Relaxed structures: amorphous Ta70Ba17Ge13 oxide

A learned potential made each cell by melting and quenching, and DFT then relaxed it at 0 K.

A cell of the glass, with its volume free (Ba5Ge4O68Ta22), relaxed in r2SCAN+rVV10:
99
Lattice="11.3713 0 0 0 11.3713 0 0 0 11.3713" pbc="T T T"
O 4.053 7.102 0.188
Ta 7.908 9.58 0.385
O 6.22 3.704 0.485
O 10.088 5.843 0.507
O 11.206 1.093 0.557
O 1.436 5.187 0.554
O 6.391 8.728 0.61
Ba 8.672 3.16 0.839
O 4.993 11.35 0.889
O 2.5 0.087 1.472
O 3.847 4.397 1.52
O 0.349 7.578 1.518
O 9.415 8.694 1.47
O 7.895 11.01 1.705
Ge 5.317 3.396 1.92
Ta 0.136 5.562 1.86
Ta 0.746 0.485 2.054
O 7.661 5.511 2.13
O 10.807 3.867 2.299
Ba 3.255 7.325 2.528
O 6.869 2.169 2.597
O 11.247 10.342 2.662
Ta 4.218 11.232 2.713
O 4.414 2.054 2.759
O 4.35 9.479 2.912
O 9.498 1.503 3.045
O 10.151 6.533 3.246
Ta 10.725 8.529 3.167
Ta 7.827 0.629 3.308
O 0.768 1.817 3.306
O 1.419 5.597 3.326
O 5.727 4.04 3.662
Ta 8.345 5.939 3.711
O 5.754 0.258 3.841
O 7.589 7.691 3.983
Ta 10.536 2.897 4.055
O 2.843 0.128 4.168
O 0.961 8.367 4.2
O 9.139 4.156 4.312
O 3.916 5.635 4.405
Ta 5.64 2.242 4.486
O 8.095 10.6 4.532
O 9.687 8.781 4.632
Ta 2.215 4.637 4.825
O 3.208 2.926 4.945
O 0.517 3.774 5.03
O 7.353 1.817 5.053
O 7.269 5.583 5.374
Ge 2.856 1.269 5.474
Ta 5.442 5.204 5.489
Ta 7.731 8.973 5.457
O 10.281 1.788 5.637
O 5.868 8.367 5.741
O 0.039 10.461 6.001
O 4.616 1.111 6.091
O 5.595 3.475 6.15
O 2.872 8.087 6.084
Ta 0.996 8.788 6.145
O 2.174 5.391 6.423
O 1.659 1.163 6.675
O 6.931 10.45 6.813
O 8.502 8.118 6.943
Ta 11.081 0.699 6.966
Ba 8.311 3.411 7.002
O 4.929 6.186 6.974
O 11.288 7.664 7.004
Ta 4.489 8.129 6.995
O 10.05 5.306 7.123
O 4.428 10.027 7.364
Ta 5.597 0.129 7.491
O 9.273 0.371 7.588
O 1.749 9.672 7.76
Ta 9.353 6.718 8.007
O 11.288 2.296 8.236
O 6.957 1.342 8.394
Ba 1.047 5.179 8.579
O 7.948 5.794 8.725
O 4.712 7.891 8.926
O 11.353 11.193 8.874
Ge 8.408 0.599 9.092
O 4.778 0.322 9.31
O 10.586 6.878 9.493
O 1.886 7.825 9.614
Ta 1.364 9.838 9.563
O 3.453 4.821 9.872
Ta 0.157 1.527 9.966
O 9.464 1.684 10.05
O 1.858 0.377 10.178
Ge 3.527 7.972 10.221
O 7.885 10.705 10.168
O 1.168 3.043 10.487
O 3.156 9.755 10.549
O 8.625 8.117 10.576
O 11.341 9.274 10.724
Ta 3.795 0.346 10.874
Ba 6.395 6.204 10.87
O 3.605 2.186 11.183
Ta 2.837 3.964 11.298
Ta 10.343 7.678 11.261

A cell of the glass, with its volume free (Ba6Ge4O69Ta22), relaxed in r2SCAN+rVV10:
101
Lattice="11.5346 0 0 0 11.5346 0 0 0 11.5346" pbc="T T T"
O 4.148 1.071 0.194
O 1.741 5.74 0.222
Ta 2.983 10.805 0.216
Ta 0.868 4.066 0.288
O 4.738 6.562 0.318
O 6.886 0.615 0.435
O 9.038 9.232 0.577
Ta 5.612 2.049 0.699
O 10.735 4.907 0.671
Ba 0.022 7.569 0.691
O 6.557 8.946 0.682
O 8.391 3.602 1.102
O 5.218 3.932 1.141
O 11.265 2.364 1.167
O 4.102 9.715 1.183
O 2.223 3.175 1.276
Ba 11.019 11.011 1.337
O 1.929 0.472 1.361
O 8.869 6.453 1.434
Ta 4.949 7.965 1.48
Ta 8.047 8.036 1.718
Ge 9.71 2.79 1.904
O 9.093 1.16 2.351
Ta 1.677 1.941 2.631
O 6.269 2.014 2.577
O 6.38 7.348 2.619
O 3.623 7.805 2.813
O 1.098 9.029 2.751
Ge 7.542 1.017 3.216
O 7.251 10.834 3.157
Ba 7.002 4.696 3.316
O 8.875 8.687 3.251
O 9.602 3.634 3.456
O 0.587 0.512 3.626
O 3.228 2.091 3.627
O 0.638 3.209 3.603
Ta 2.393 8.813 3.968
O 3.436 10.5 4.055
Ta 7.911 9.669 4.619
Ge 10.812 3.465 4.744
O 9.073 6.201 4.693
O 7.679 1.708 4.803
O 1.932 7.114 4.81
O 5.091 3.828 5.11
O 4.504 8.634 5.342
Ta 3.605 2.77 5.441
O 9.329 10.395 5.395
Ta 0.6 0.375 5.54
O 2.373 4.261 5.487
O 11.39 4.949 5.532
O 7.214 8.128 5.525
O 1.258 9.877 5.456
Ta 4.606 10.792 5.551
O 4.709 1.116 5.701
O 10.935 1.944 5.684
O 6.465 10.596 5.668
O 9.075 3.757 6.012
O 2.073 1.3 6.051
Ta 1.447 5.836 6.093
Ge 8.077 2.316 6.38
O 6.882 5.694 6.422
Ta 8.826 5.793 6.386
Ta 5.574 7.537 6.381
O 4.415 6.037 6.515
O 0.229 7.29 6.944
O 11.429 11.081 7.132
O 6.687 3.019 7.193
Ta 5.392 4.451 7.198
O 2.536 8.295 7.22
Ta 0.78 9.244 7.34
O 4.075 10.574 7.326
O 3.989 3.154 7.387
O 8.912 7.41 7.472
O 8.684 1.276 7.579
O 10.216 5.279 7.821
O 2.027 5.45 7.894
O 5.328 8.348 8.018
Ba 8.839 10.344 7.98
Ba 10.772 2.651 8.415
Ta 10.447 6.978 8.646
O 10.844 8.911 8.596
Ta 3.526 9.119 8.646
Ba 5.336 1.018 8.725
O 1.768 10.006 8.742
O 5.667 5.04 8.936
Ta 2.252 5.878 9.729
O 0.542 6.762 9.716
O 3.241 7.486 9.704
O 6.878 10.422 9.658
O 0.99 3.826 10.026
O 9.197 3.822 9.98
O 3.865 10.478 10.036
O 3.567 4.608 10.289
O 9.522 6.668 10.289
O 5.958 2.901 10.549
O 9.271 11.355 10.646
Ta 5.362 4.809 10.929
O 7.1 5.56 11.169
Ta 7.724 10.608 11.248
Ta 8.936 5.04 11.26
O 1.479 9.815 11.491

A cell of the glass, with its volume free (Ba5Ge4O68Ta22), relaxed in r2SCAN+rVV10:
99
Lattice="11.3364 0 0 0 11.3364 0 0 0 11.3364" pbc="T T T"
O 6.499 2.872 0.039
O 4.341 4.368 0.032
O 10.382 5.161 0.177
O 7.09 0.165 0.523
Ba 9.147 2.647 0.502
Ta 5.637 1.334 0.665
O 4.248 8.698 0.701
Ba 2.259 10.737 0.655
Ta 2.533 7.38 0.931
O 9.715 10.92 0.928
O 1.299 5.976 1.232
O 7.922 8.795 1.349
O 6.27 5.103 1.522
O 4.58 0.083 1.938
O 0.578 1.078 1.947
O 2.552 3.672 1.912
O 10.434 7.678 1.906
Ta 4.317 4.444 1.956
Ta 10.907 5.808 1.954
O 11.005 3.754 2.139
O 3.762 6.237 2.066
O 4.966 2.449 2.246
O 2.234 8.589 2.25
Ta 1.129 2.747 2.723
O 9.001 5.844 2.667
Ta 10.315 11.208 2.744
Ta 8.814 8.054 2.951
O 7.823 3.407 3.064
Ta 7.3 5.125 3.247
O 9.533 1.351 3.309
Ge 4.239 1.006 3.43
O 7.135 7.325 3.44
Ba 4.744 8.484 3.431
O 9.064 9.93 3.385
O 5.243 4.704 3.712
O 0.379 5.88 3.73
O 2.706 1.839 3.816
O 0.381 10.705 4.046
O 3.625 10.744 4.336
O 0.904 3.412 4.452
O 9.899 7.829 4.65
O 5.392 1.082 4.8
O 7.175 5.263 5.155
Ba 7.854 1.853 5.259
Ta 0.075 6.887 5.253
O 3.519 4.102 5.533
Ta 5.252 4.987 5.693
O 1.866 7.508 5.748
Ge 0.08 11.233 5.662
Ta 2.203 2.806 5.761
O 4.574 6.79 5.988
O 0.521 1.543 6.054
O 5.711 9.765 6.122
Ta 4.361 11.139 6.053
O 9.706 11.221 6.087
O 3.174 1.315 6.458
O 10.801 5.757 6.466
O 9.485 3.13 6.771
O 5.935 3.867 6.898
O 3.183 9.736 6.917
O 0.582 10.326 7.057
Ta 3.147 7.548 7.172
O 1.351 3.534 7.285
O 7.42 7.735 7.445
Ta 10.986 2.627 7.632
O 7.912 10.492 7.57
Ba 8.477 5.431 7.674
Ta 6.552 9.213 7.806
O 5.076 0.412 7.91
O 3.039 5.828 7.965
Ta 9.807 10.593 8
O 10.161 8.732 8.09
O 4.782 8.139 8.325
O 10.64 0.991 8.418
O 1.723 8.148 8.4
Ta 2.034 10.151 8.536
O 2.33 0.688 8.923
Ge 3.963 1.349 8.896
O 3.749 3.071 8.859
O 5.437 5.105 9.209
O 11.032 6.371 9.198
O 10.665 3.548 9.321
Ta 3.517 4.841 9.527
O 0.422 10.139 9.601
Ta 11.152 8.212 9.722
O 8.976 10.911 9.719
O 3.399 9.71 9.786
O 6.559 9.383 9.888
Ge 0.048 4.934 10.106
O 1.74 4.587 10.245
O 8.071 4.7 10.241
Ta 4.926 8.239 10.351
O 3.55 6.767 10.468
O 4.408 1.041 10.627
O 9.592 8.544 10.689
Ta 6.401 4.997 10.837
O 6.213 6.933 10.887
O 1.178 8.164 11.096
Ta 8.329 9.983 11.248

A cell of the glass, with its volume free (Ba5Ge4O68Ta22), relaxed in r2SCAN+rVV10:
99
Lattice="11.2705 0 0 0 11.2705 0 0 0 11.2705" pbc="T T T"
O 7.956 5.635 0.016
O 0.529 1.809 0.158
O 10.145 7.202 0.293
Ta 6.694 3.259 0.416
Ta 2.351 9.791 0.376
O 0.552 5.086 0.496
Ta 1.982 6.4 0.64
O 5.294 2.161 0.715
O 8.03 8.809 0.817
Ta 7.219 7.262 0.953
O 7.932 2.028 1.25
O 2.984 7.996 1.368
O 3.049 5.235 1.483
O 1.137 10.615 1.588
O 9.699 4.773 1.848
O 3.832 10.331 1.845
Ta 0.749 1.241 1.887
O 5.646 7.704 2.056
O 6.867 4.311 2.179
O 2.538 1.811 2.279
O 0.777 6.822 2.309
Ge 4.276 8.72 2.327
O 10.213 0.83 2.373
O 8.112 6.723 2.581
Ge 8.738 1.65 2.735
O 0.492 3.162 2.706
Ta 0.141 5.112 2.813
Ba 10.039 8.641 3.076
Ba 5.082 1.026 3.158
Ta 8.279 4.897 3.353
O 7.791 0.45 3.601
Ba 4.639 5.608 3.595
O 8.782 3.058 3.764
O 3.896 3.201 3.99
O 3.988 8.436 4.026
Ta 2.084 2.98 4.095
O 1.656 4.867 4.065
O 10.134 5.447 4.168
O 1.065 1.218 4.258
O 1.38 9.7 4.311
O 7.11 5.346 4.763
O 10.11 10.879 4.884
O 8.071 9.141 5.076
Ge 2.938 9.388 5.109
Ge 0.536 11.061 5.114
Ta 8.175 11.059 5.421
O 3.695 10.889 5.535
O 6.254 0.034 5.635
O 10.294 7.88 5.786
O 2.068 3.172 6.037
O 4.886 5.114 6.211
O 2.666 8.106 6.265
O 8.465 1.278 6.542
O 4.615 2.333 6.5
Ta 8.725 8.08 6.642
Ta 6.879 5.632 6.733
O 6.738 7.53 6.722
O 1.123 10.889 6.726
Ba 11.092 4.99 6.947
O 8.728 6.058 6.895
Ta 4.965 0.478 6.991
Ta 3.665 3.923 6.955
O 7.268 3.707 7.082
O 2.463 5.592 7.305
O 8.643 10.103 7.276
O 4.985 10.03 7.941
Ta 2.507 7.369 7.975
O 6.339 1.069 8.137
Ta 7.866 2.306 8.13
O 3.298 0.897 8.152
O 9.739 2.973 8.178
O 0.689 7.383 8.46
O 4.417 7.421 8.54
Ta 1.862 11.066 8.486
O 6.329 5.57 8.606
O 9.196 8.184 8.636
O 2.397 9.286 8.644
O 4.086 4.11 8.797
O 0.178 0.561 8.956
O 1.02 3.281 9.104
Ta 8.75 10.259 9.19
O 8.857 0.826 9.384
O 10.266 5.879 9.443
Ta 5.316 8.956 9.431
Ta 10.877 2.28 9.574
Ta 4.898 5.726 9.751
O 7.033 9.75 9.752
O 7.206 3.005 9.878
Ta 10.694 7.838 9.89
O 2.904 6.255 10.152
O 10.243 9.72 10.232
O 2.241 11.228 10.482
O 5.889 7.324 10.606
O 4.18 9.511 10.718
O 9.776 3.351 10.799
Ba 3.001 2.87 10.95
O 1.208 8.35 10.973
Ta 9.819 5.177 11.141
O 5.319 4.718 11.24

A cell of the glass, with its volume free (Ba6Ge4O69Ta22), relaxed in r2SCAN+rVV10:
101
Lattice="11.4292 0 0 0 11.4292 0 0 0 11.4292" pbc="T T T"
O 6.171 0.634 0.029
O 2.899 2.201 0.022
O 0.559 3.522 0.084
O 7.877 4.177 0.196
O 4.532 5.592 0.172
O 7.437 9.483 0.267
Ta 6.917 2.437 0.416
Ta 3.424 4.014 0.576
O 5.205 3.234 0.768
O 1.91 5.535 0.883
Ba 3.729 10.585 0.913
O 10.754 1.286 1.141
O 6.946 7.1 1.14
Ta 1.317 7.373 1.097
Ta 5.029 7.341 1.172
Ta 1.135 1.955 1.334
O 3.101 7.852 1.511
O 5.445 8.976 1.947
O 1.903 0.501 2.111
O 7.623 2.364 2.056
Ta 7.548 8.781 2.07
O 2.609 3.443 2.233
O 9.341 8.428 2.454
Ba 7.522 5.053 2.682
O 4.977 6.156 2.7
O 0.461 7.62 2.727
O 7.302 10.511 2.952
O 0.549 2.655 3.23
O 4.59 11.256 3.223
Ba 9.462 1.754 3.693
O 7.083 7.713 3.685
Ge 10.543 7.977 3.852
O 2.755 5.446 4.126
O 9.605 6.469 4.143
Ta 1.847 3.771 4.151
O 5.29 4.055 4.213
Ta 6.062 11.253 4.248
O 6.419 1.749 4.29
Ge 4.494 5.623 4.271
O 10.604 9.728 4.313
Ba 2.159 0.114 4.681
O 8.913 3.916 4.745
O 3.066 2.705 5.026
O 2.894 9.131 5.28
O 8.117 11.392 5.27
O 5.955 9.644 5.417
Ta 5.158 2.488 5.472
Ge 9.058 5.429 5.502
O 0.171 7.556 5.457
Ta 6.985 8.044 5.508
O 0.706 4.442 5.568
O 5.055 6.679 5.572
O 4.619 0.655 5.719
O 7.383 6.012 5.772
Ta 9.639 10.545 5.796
O 8.662 8.726 5.929
O 10.796 0.707 6.026
Ta 1.622 8.521 6.377
O 0.741 10.188 6.679
O 4.968 4.171 6.75
O 2.111 6.663 6.828
Ta 0.467 5.768 6.934
O 6.299 2.118 7.015
O 9.934 5.798 6.971
Ta 5.835 5.916 7.347
O 6.632 7.708 7.458
O 9.763 10.482 7.677
Ge 11.364 0.111 7.761
Ba 4.864 9.932 7.828
O 1.548 1.043 8.03
O 7.29 4.66 8.005
O 4.354 6.954 8.116
O 2.478 8.976 8.228
O 0.073 7.693 8.307
Ta 5.7 3.169 8.451
O 0.794 4.884 8.522
Ba 8.919 8.322 8.797
O 10.515 1.296 8.943
O 4.116 2.276 8.947
O 7.066 10.525 9.043
O 5.188 4.977 9.133
O 0.29 10.449 9.334
Ta 1.122 8.736 9.468
Ta 2.566 1.269 9.604
O 7.007 2.854 9.754
Ta 8.282 4.696 9.828
Ta 3.853 6.33 9.835
O 3.423 11.143 9.775
O 10.144 4.694 9.923
O 7.841 6.398 9.999
O 2.029 6.904 10.008
O 2.749 4.524 10.207
Ta 0.637 5.085 10.5
Ta 10.503 0.604 10.681
O 4.634 7.869 10.683
O 9.55 10.421 10.68
Ta 7.61 11.025 10.687
O 1.045 0.908 10.876
O 8.636 1.315 10.996
O 11.299 6.642 11.324
O 1.246 8.979 11.408

A cell of the glass, with its volume free (Ba5Ge4O68Ta22), relaxed in r2SCAN+rVV10:
99
Lattice="11.1336 0 0 0 11.1336 0 0 0 11.1336" pbc="T T T"
Ta 1.008 6.635 0.095
Ta 3.127 3.406 0.215
Ta 2.213 9.541 0.224
O 5.516 10.818 0.32
Ta 5.817 5.213 0.439
O 8.653 0.239 0.608
O 10.635 5.043 0.569
O 4.283 1.924 0.742
O 1.326 3.084 0.814
O 0.713 8.209 1.036
O 7.292 4.148 1.104
O 8.56 6.538 1.112
O 6.841 8.724 1.271
O 1.603 10.901 1.415
O 4.472 4.236 1.501
O 3.739 9.038 1.463
Ge 0.576 4.297 1.824
O 1.554 5.77 1.855
Ta 5.379 9.909 1.883
O 5.866 6.308 2.068
Ge 7.344 7.281 2.14
O 6.722 1.758 2.196
Ta 8.326 0.882 2.315
O 9.468 2.441 2.407
Ta 4.971 2.523 2.744
O 4.668 0.278 2.932
O 2.939 3.04 2.872
O 7.32 10.458 3.106
Ge 1.325 10.906 3.101
O 11.067 4.106 3.402
Ba 3.536 6.798 3.368
O 11.096 9.846 3.443
O 1.041 1.405 3.671
O 5.847 3.737 3.731
O 7.703 7.691 3.817
O 5.235 8.927 3.804
O 2.597 10.166 4.039
O 9.456 0.64 4.089
Ta 10.326 2.381 4.214
O 4.292 1.939 4.535
Ta 2.411 2.85 4.686
Ta 6.836 9.45 4.736
O 2.333 4.836 4.81
Ta 4.042 11.102 4.937
Ba 9.454 5.919 4.968
Ta 10.417 9.825 5.228
O 9.151 3.235 5.34
O 5.964 11.093 5.323
O 8.618 9.57 5.466
O 0.659 2.813 5.569
O 11.052 8.155 5.767
O 2.743 1.112 5.995
O 3.081 7.094 5.98
Ba 6.371 2.88 6.259
O 3.477 3.469 6.322
O 3.889 9.818 6.351
O 11.046 11.05 6.444
O 6.469 8.827 6.609
Ta 2.47 5.261 6.743
O 0.516 5.736 6.698
O 7.297 5.224 6.979
Ge 3.216 8.427 7.145
O 9.457 6.798 7.447
O 1.601 8.996 7.671
Ta 2.849 2.186 7.754
O 4.158 5.41 7.839
Ta 0.226 7.414 7.75
Ba 10.477 3.064 7.859
O 8.082 1.931 8.054
O 1.857 3.833 8.064
O 4.63 1.762 8.159
O 10.28 9.057 8.164
O 1.479 0.975 8.266
O 2.089 6.651 8.276
Ta 8.018 6.05 8.405
O 4.412 8.038 8.447
Ta 6.254 9.169 8.413
Ta 0.263 10.613 8.438
O 5.157 10.6 8.822
O 7.27 7.691 9.131
O 7.653 10.354 9.133
O 10.064 0.533 9.189
O 9.39 4.99 9.29
Ta 3.735 6.232 9.484
Ta 8.161 1.088 9.653
O 11.058 7.01 9.692
O 3.028 2.24 9.857
Ta 4.67 0.903 10.073
O 7.166 5.178 10.065
O 0.758 9.884 10.128
O 6.422 1.66 10.181
O 4.552 4.427 10.222
O 3.218 10.712 10.362
O 9.004 2.722 10.587
O 2.323 5.208 10.561
O 2.56 7.664 10.585
O 5.121 6.809 10.675
Ba 9.268 8.925 10.831
Ta 8.791 4.487 11.099
